Relaxed structures: P-3m1 MgAl2C2(10-11) on Pnma LaBO3(100)

4 cells of MgAl2C2(10-11) on 2 of LaBO3(100), with [01-1-1] along [001]; the film is strained by +0.5% and −3.7% in the plane and +1.8% along its normal. The learned potential PET-MAD placed the film on the substrate, for up to three pairs of terminations. DFT then relaxed up to 6 Å on each side of the interface, with the rest of the substrate held and the rest of the film rigid, and the same atoms of each slab alone.

The interface (56 Al, 28 B, 56 C, 28 La, 28 Mg and 84 O atoms), relaxed in r2SCAN+rVV10:
280
Lattice="0 8.2355 0 -10.2166 0 0 0 0 51.2" pbc="T T F"
B -8.938 2.047 6.539
B -3.83 2.047 6.539
O -8.935 0.693 6.567
O -3.827 0.693 6.567
O -10.114 2.777 6.656
O -7.763 2.778 6.665
O -5.005 2.777 6.656
O -2.655 2.778 6.665
La -6.389 0.894 7.372
La -1.281 0.894 7.372
La -8.939 4.703 7.531
La -3.831 4.703 7.531
O -6.385 4.757 8.337
O -1.277 4.757 8.337
B -6.384 6.138 8.33
B -1.275 6.138 8.33
O -7.572 6.813 8.266
O -5.193 6.809 8.268
O -2.464 6.813 8.266
O -0.085 6.809 8.268
O -10.13 1.466 9.394
O -7.751 1.466 9.399
O -5.021 1.466 9.394
O -2.643 1.466 9.399
B -8.941 2.144 9.367
B -3.832 2.144 9.367
O -8.938 3.523 9.497
O -3.83 3.523 9.497
La -8.939 7.559 10.205
La -3.83 7.559 10.205
La -6.386 3.436 10.376
La -1.277 3.436 10.376
O -7.571 5.583 11.239
O -5.201 5.58 11.239
O -2.463 5.583 11.239
O -0.093 5.58 11.239
O -6.384 7.643 11.176
O -1.275 7.643 11.176
B -6.386 6.281 11.262
B -1.277 6.281 11.262
B -8.94 1.966 12.246
B -3.831 1.966 12.246
O -8.94 0.598 12.332
O -3.831 0.598 12.332
O -10.126 2.663 12.27
O -7.753 2.663 12.27
O -5.018 2.663 12.27
O -2.645 2.663 12.27
La -6.385 0.696 13.25
La -1.277 0.696 13.25
La -8.94 4.814 13.171
La -3.831 4.814 13.171
O -6.385 4.716 14.089
O -1.277 4.716 14.089
B -6.385 6.084 14.174
B -1.277 6.084 14.174
O -7.572 6.781 14.151
O -5.199 6.781 14.151
O -2.463 6.781 14.151
O -0.091 6.781 14.151
B -8.94 2.151 15.149
B -3.831 2.151 15.149
O -10.126 1.454 15.173
O -7.753 1.454 15.173
O -5.018 1.454 15.173
O -2.645 1.454 15.173
O -8.94 3.519 15.235
O -3.831 3.519 15.235
La -8.94 7.539 16.074
La -3.831 7.539 16.074
La -6.385 3.421 16.153
La -1.277 3.421 16.153
O -6.385 7.637 16.992
O -1.277 7.637 16.992
O -7.572 5.572 17.054
O -5.199 5.572 17.054
O -2.463 5.572 17.054
O -0.091 5.572 17.054
B -6.385 6.269 17.077
B -1.277 6.269 17.077
O -8.94 0.598 18.138
O -3.831 0.598 18.138
B -8.94 1.966 18.052
B -3.831 1.966 18.052
O -10.126 2.663 18.076
O -7.753 2.663 18.076
O -5.018 2.663 18.076
O -2.645 2.663 18.076
La -8.94 4.814 18.977
La -3.831 4.814 18.977
La -6.385 0.696 19.056
La -1.277 0.696 19.056
O -6.385 4.716 19.895
O -1.277 4.716 19.895
B -6.385 6.084 19.98
B -1.277 6.084 19.98
O -7.572 6.781 19.957
O -5.199 6.781 19.957
O -2.463 6.781 19.957
O -0.091 6.781 19.957
O -10.117 1.452 20.983
O -7.745 1.468 21.027
O -5.015 1.453 20.973
O -2.643 1.47 20.991
B -8.934 2.153 20.983
B -3.839 2.158 20.965
O -8.952 3.521 21.066
O -3.837 3.523 21.052
La -1.276 3.42 21.927
La -8.902 7.534 21.893
La -3.86 7.536 21.852
La -6.405 3.467 22.059
O -1.246 7.635 22.689
O -2.422 5.579 22.753
B -1.243 6.271 22.831
O -7.555 5.565 22.897
O -5.171 5.595 22.864
O -0.062 5.586 22.897
B -6.371 6.255 22.949
O -6.398 7.639 22.856
O -3.759 0.612 23.898
B -3.882 1.98 23.872
O -5.118 2.536 23.897
O -10.196 2.65 23.919
O -2.727 2.746 23.916
O -8.901 0.643 23.95
B -8.971 2.016 23.957
O -7.831 2.76 24.101
La -1.384 0.675 24.651
La -3.558 4.947 24.807
La -6.451 0.599 24.872
La -9.111 4.862 24.924
O -5.755 4.649 25.691
O -7.472 6.409 25.714
O -5.17 6.992 25.657
O -2.546 6.93 25.769
O -0.169 7.29 25.847
O -1.112 5.044 25.889
B -6.088 6.011 26.159
B -1.325 6.433 26.395
Mg -3.925 7.044 27.25
Al -5.385 4.086 27.345
Al -10.193 8.223 27.403
Al -2.778 2.079 27.48
Al -7.91 6.442 27.465
Mg -1.015 4.23 27.69
C -0.881 1.739 27.765
C -3.489 3.828 27.831
C -6.047 5.922 27.929
C -8.371 0.004 27.966
Mg -8.655 2.274 28.082
C -9.007 4.774 28.077
C -1.319 6.737 28.094
C -3.938 0.692 28.275
C -6.47 2.695 28.305
Mg -6.232 0.412 28.361
Al -2.162 0.072 28.921
Al -7.27 4.4 28.933
Al -4.679 2.379 29.039
Al -9.943 6.187 29.053
Al -3.116 4.438 29.702
Al -0.703 2.149 29.819
Al -5.697 6.309 29.839
Al -8.367 0.1 29.926
C -9.125 1.811 30.625
C -1.428 3.858 30.583
C -6.535 7.967 30.62
C -3.964 5.923 30.664
Mg -4.21 0.207 30.813
C -1.895 0.606 30.834
Mg -6.779 2.296 30.777
Mg -9.3 4.206 30.846
C -6.997 4.726 30.881
Mg -1.692 6.38 30.929
C -9.574 6.787 30.895
C -4.497 2.612 30.971
Al -2.654 2.361 31.528
Al -5.147 4.378 31.549
Al -0.096 0.288 31.572
Al -7.719 6.426 31.561
Al -6.311 0.114 32.562
Al -8.867 2.154 32.585
Al -1.21 4.208 32.567
Al -3.781 6.275 32.597
C -7.055 1.813 33.262
C -9.609 3.872 33.262
C -1.947 5.931 33.262
C -4.501 7.99 33.262
Mg -2.179 0.191 33.398
Mg -4.734 2.25 33.398
Mg -7.288 4.309 33.398
Mg -9.842 6.367 33.398
C -10.076 0.625 33.535
C -2.413 2.684 33.535
C -4.968 4.743 33.535
C -7.522 6.801 33.535
Al -8.262 0.272 34.234
Al -0.599 2.331 34.234
Al -3.154 4.39 34.234
Al -5.708 6.449 34.234
Al -4.255 0.129 35.212
Al -6.81 2.188 35.212
Al -9.364 4.247 35.212
Al -1.701 6.305 35.212
C -4.997 1.833 35.911
C -7.551 3.892 35.911
C -10.105 5.951 35.911
C -2.443 8.01 35.911
Mg -0.121 0.211 36.047
Mg -2.675 2.27 36.047
Mg -5.229 4.329 36.047
Mg -7.784 6.388 36.047
C -8.018 0.645 36.184
C -0.355 2.704 36.184
C -2.909 4.763 36.184
C -5.463 6.822 36.184
Al -6.204 0.292 36.882
Al -8.758 2.351 36.882
Al -1.095 4.41 36.882
Al -3.65 6.469 36.882
Al -2.197 0.149 37.86
Al -4.751 2.208 37.86
Al -7.306 4.267 37.86
Al -9.86 6.325 37.86
C -2.939 1.853 38.559
C -5.493 3.912 38.559
C -8.047 5.971 38.559
C -0.384 8.03 38.559
Mg -8.28 0.231 38.695
Mg -0.617 2.29 38.695
Mg -3.171 4.349 38.695
Mg -5.725 6.408 38.695
C -5.959 0.665 38.833
C -8.514 2.724 38.833
C -0.851 4.783 38.833
C -3.405 6.842 38.833
Al -4.145 0.312 39.531
Al -6.699 2.371 39.531
Al -9.254 4.43 39.531
Al -1.591 6.489 39.531
Al -0.161 0.16 40.516
Al -2.715 2.218 40.516
Al -5.269 4.277 40.516
Al -7.823 6.336 40.516
C -0.892 1.877 41.175
C -3.446 3.936 41.175
C -6.001 5.995 41.175
C -8.555 8.053 41.175
Mg -6.236 0.244 41.306
Mg -8.79 2.303 41.306
Mg -1.128 4.362 41.306
Mg -3.682 6.421 41.306
C -3.919 0.681 41.488
C -6.474 2.74 41.488
C -9.028 4.799 41.488
C -1.365 6.857 41.488
Al -2.124 0.313 42.227
Al -4.678 2.372 42.227
Al -7.232 4.431 42.227
Al -9.786 6.49 42.227
Al -8.292 0.238 43.104
Al -0.629 2.297 43.104
Al -3.184 4.356 43.104
Al -5.738 6.415 43.104
C -9.094 1.862 43.873
C -1.431 3.921 43.873
C -3.985 5.98 43.873
C -6.539 8.039 43.873
Mg -4.259 0.147 44.139
Mg -6.813 2.206 44.139
Mg -9.367 4.265 44.139
Mg -1.705 6.324 44.139
C -1.902 0.698 44.195
C -4.457 2.757 44.195
C -7.011 4.816 44.195
C -9.565 6.875 44.195
Al -0.042 0.401 44.659
Al -2.596 2.46 44.659
Al -5.151 4.519 44.659
Al -7.705 6.578 44.659

The strained slab of P-3m1 MgAl2C2(10-11) alone (56 Al, 56 C and 28 Mg atoms), relaxed in r2SCAN+rVV10:
140
Lattice="0 8.2355 0 -10.2166 0 0 0 0 30.24" pbc="T T F"
Al -0.206 0.019 6.501
Al -2.76 2.078 6.501
Al -5.314 4.137 6.501
Al -7.869 6.196 6.501
Mg -6.203 0.277 7.042
C -0.898 1.781 6.972
Mg -8.757 2.336 7.042
C -3.453 3.84 6.972
Mg -1.095 4.395 7.042
C -6.007 5.899 6.972
Mg -3.649 6.454 7.042
C -8.561 7.958 6.972
C -3.926 0.614 7.292
C -6.48 2.673 7.292
C -9.034 4.732 7.292
C -1.372 6.791 7.292
Al -2.169 0.186 8.052
Al -4.723 2.245 8.052
Al -7.277 4.304 8.052
Al -9.831 6.363 8.052
Al -8.339 0.109 8.945
Al -0.676 2.168 8.945
Al -3.231 4.227 8.945
Al -5.785 6.286 8.945
C -9.099 1.793 9.683
C -1.436 3.852 9.683
C -3.991 5.911 9.683
C -6.545 7.97 9.683
Mg -4.227 0.173 9.862
Mg -6.781 2.232 9.862
Mg -9.335 4.291 9.862
Mg -1.673 6.35 9.862
C -1.906 0.606 9.978
C -4.46 2.665 9.978
C -7.014 4.724 9.978
C -9.568 6.783 9.978
Al -0.086 0.262 10.649
Al -2.64 2.32 10.649
Al -5.194 4.379 10.649
Al -7.748 6.438 10.649
Al -6.318 0.103 11.641
Al -8.872 2.162 11.641
Al -1.21 4.221 11.641
Al -3.764 6.28 11.641
C -7.059 1.812 12.335
C -9.613 3.871 12.335
C -1.95 5.93 12.335
C -4.504 7.989 12.335
Mg -2.183 0.19 12.471
Mg -4.737 2.249 12.471
Mg -7.291 4.308 12.471
Mg -9.845 6.366 12.471
C -10.079 0.624 12.609
C -2.417 2.683 12.609
C -4.971 4.742 12.609
C -7.525 6.8 12.609
Al -8.265 0.271 13.307
Al -0.603 2.33 13.307
Al -3.157 4.389 13.307
Al -5.711 6.448 13.307
Al -4.259 0.128 14.285
Al -6.813 2.187 14.285
Al -9.367 4.245 14.285
Al -1.705 6.304 14.285
C -5 1.832 14.984
C -7.554 3.891 14.984
C -10.109 5.95 14.984
C -2.446 8.009 14.984
Mg -0.125 0.21 15.12
Mg -2.679 2.269 15.12
Mg -5.233 4.328 15.12
Mg -7.787 6.386 15.12
C -8.021 0.644 15.257
C -0.358 2.703 15.257
C -2.913 4.762 15.257
C -5.467 6.821 15.257
Al -6.207 0.291 15.956
Al -8.761 2.35 15.956
Al -1.099 4.409 15.956
Al -3.653 6.468 15.956
Al -2.201 0.148 16.933
Al -4.755 2.207 16.933
Al -7.309 4.266 16.933
Al -9.863 6.324 16.933
C -2.942 1.852 17.632
C -5.496 3.911 17.632
C -8.05 5.97 17.632
C -0.388 8.029 17.632
Mg -8.283 0.23 17.769
Mg -0.62 2.289 17.769
Mg -3.175 4.348 17.769
Mg -5.729 6.407 17.769
C -5.963 0.664 17.906
C -8.517 2.723 17.906
C -0.854 4.782 17.906
C -3.409 6.841 17.906
Al -4.149 0.311 18.604
Al -6.703 2.37 18.604
Al -9.257 4.429 18.604
Al -1.595 6.488 18.604
Al -0.164 0.158 19.589
Al -2.718 2.217 19.589
Al -5.272 4.276 19.589
Al -7.827 6.335 19.589
C -0.896 1.876 20.248
C -3.45 3.935 20.248
C -6.004 5.994 20.248
C -8.558 8.052 20.248
Mg -6.24 0.243 20.38
Mg -8.794 2.302 20.38
Mg -1.131 4.361 20.38
Mg -3.686 6.42 20.38
C -3.923 0.68 20.561
C -6.477 2.739 20.561
C -9.031 4.798 20.561
C -1.369 6.856 20.561
Al -2.127 0.312 21.3
Al -4.681 2.371 21.3
Al -7.235 4.43 21.3
Al -9.79 6.489 21.3
Al -8.295 0.237 22.177
Al -0.633 2.296 22.177
Al -3.187 4.355 22.177
Al -5.741 6.413 22.177
C -9.097 1.861 22.946
C -1.435 3.92 22.946
C -3.989 5.979 22.946
C -6.543 8.038 22.946
Mg -4.263 0.146 23.212
Mg -6.817 2.205 23.212
Mg -9.371 4.264 23.212
Mg -1.708 6.323 23.212
C -1.906 0.697 23.268
C -4.46 2.756 23.268
C -7.014 4.815 23.268
C -9.568 6.874 23.268
Al -0.046 0.4 23.732
Al -2.6 2.459 23.732
Al -5.154 4.518 23.732
Al -7.708 6.577 23.732
